Relaxed crystal structures

VCr2C (Cmcm), relaxed in r2SCAN:
{"group": "Cmcm", "cell": {"a": 2.883, "b": 8.332, "c": 6.569}, "sites": [["V", "4c", 0, 0.0552, 0.25], ["Cr", "8f", 0, 0.3499, 0.0568], ["C", "4c", 0, 0.7604, 0.25]]}

V2CS2 (P-3m1), relaxed in r2SCAN:
{"group": "P-3m1", "cell": {"a": 3.06, "c": 8.693}, "sites": [["C", "1a", 0, 0, 0], ["V", "2d", "1/3", "2/3", 0.1251], ["S", "2d", "1/3", "2/3", 0.6955]]}

V3Mn20C6 (I4/mmm), relaxed in r2SCAN:
{"group": "I4/mmm", "cell": {"a": 7.626, "c": 10.539}, "sites": [["V", "2a", 0, 0, 0], ["V", "4d", 0, 0.5, 0.25], ["Mn", "8i", 0.3446, 0, 0], ["Mn", "16m", 0.1698, 0.1698, 0.1639], ["Mn", "16n", 0, 0.2321, 0.3803], ["C", "4e", 0, 0, 0.2666], ["C", "8h", 0.2879, 0.2879, 0]]}

VMn7C (P4/mmm), relaxed in r2SCAN:
{"group": "P4/mmm", "cell": {"a": 3.004, "c": 13.147}, "sites": [["C", "1a", 0, 0, 0], ["V", "1c", 0.5, 0.5, 0], ["Mn", "2g", 0, 0, 0.1467], ["Mn", "2h", 0.5, 0.5, 0.2521], ["Mn", "2g", 0, 0, 0.3736], ["Mn", "1d", 0.5, 0.5, 0.5]]}

V3Mn6C (I4/mmm), relaxed in r2SCAN:
{"group": "I4/mmm", "cell": {"a": 3.019, "c": 28.159}, "sites": [["C", "2a", 0, 0, 0], ["V", "2b", 0, 0, 0.5], ["Mn", "4e", 0, 0, 0.0686], ["Mn", "4e", 0, 0, 0.3811], ["V", "4e", 0, 0, 0.1717], ["Mn", "4e", 0, 0, 0.2775]]}

V3Mn6C (I4/mmm), no spin, relaxed in r2SCAN:
{"group": "I4/mmm", "cell": {"a": 2.829, "c": 26.955}, "sites": [["C", "2a", 0, 0, 0], ["V", "2b", 0, 0, 0.5], ["Mn", "4e", 0, 0, 0.0712], ["Mn", "4e", 0, 0, 0.383], ["V", "4e", 0, 0, 0.1729], ["Mn", "4e", 0, 0, 0.2779]]}

V4Mn4C (P4/mmm), relaxed in r2SCAN:
{"group": "P4/mmm", "cell": {"a": 2.959, "c": 12.515}, "sites": [["C", "1a", 0, 0, 0], ["V", "1c", 0.5, 0.5, 0], ["Mn", "2g", 0, 0, 0.1546], ["V", "2h", 0.5, 0.5, 0.2618], ["Mn", "2g", 0, 0, 0.3827], ["V", "1d", 0.5, 0.5, 0.5]]}

V8Mn12C5 (Pmmm), relaxed in r2SCAN:
{"group": "Pmmm", "cell": {"a": 2.91, "b": 5.812, "c": 18.149}, "sites": [["C", "1a", 0, 0, 0], ["V", "2o", 0.5, 0.2401, 0], ["V", "2q", 0, 0, 0.109], ["V", "2r", 0, 0.5, 0.1109], ["C", "4v", 0.5, 0.2524, 0.1146], ["Mn", "4v", 0.5, 0.252, 0.2272], ["Mn", "2q", 0, 0, 0.3238], ["Mn", "2r", 0, 0.5, 0.3245], ["Mn", "4v", 0.5, 0.25, 0.4161], ["V", "1c", 0, 0, 0.5], ["V", "1g", 0, 0.5, 0.5]]}

VMn3C (P4/mmm), relaxed in r2SCAN:
{"group": "P4/mmm", "cell": {"a": 2.872, "c": 7.485}, "sites": [["C", "1a", 0, 0, 0], ["V", "1c", 0.5, 0.5, 0], ["Mn", "2g", 0, 0, 0.267], ["Mn", "1d", 0.5, 0.5, 0.5]]}

V3Mn3C (Fd-3m), relaxed in PBEsol:
{"group": "Fd-3m", "origin": 2, "cell": {"a": 10.679}, "sites": [["V", "48f", 0.3164, 0.125, 0.125], ["Mn", "32e", 0.2935, 0.2935, 0.2935], ["Mn", "16d", 0.5, 0.5, 0.5], ["C", "16c", 0, 0, 0]]}

VMn3C (Pm-3m), relaxed in r2SCAN:
{"group": "Pm-3m", "cell": {"a": 3.956}, "sites": [["V", "1a", 0, 0, 0], ["C", "1b", 0.5, 0.5, 0.5], ["Mn", "3c", 0, 0.5, 0.5]]}

VMn7C2 (P4/mmm), relaxed in r2SCAN:
{"group": "P4/mmm", "cell": {"a": 3.977, "c": 7.971}, "sites": [["V", "1c", 0.5, 0.5, 0], ["Mn", "1d", 0.5, 0.5, 0.5], ["Mn", "1a", 0, 0, 0], ["Mn", "1b", 0, 0, 0.5], ["Mn", "4i", 0, 0.5, 0.2491], ["C", "2h", 0.5, 0.5, 0.2512]]}

VMnC (P4/mmm), relaxed in r2SCAN:
{"group": "P4/mmm", "cell": {"a": 2.862, "c": 4.055}, "sites": [["C", "1a", 0, 0, 0], ["V", "1c", 0.5, 0.5, 0], ["Mn", "1b", 0, 0, 0.5]]}
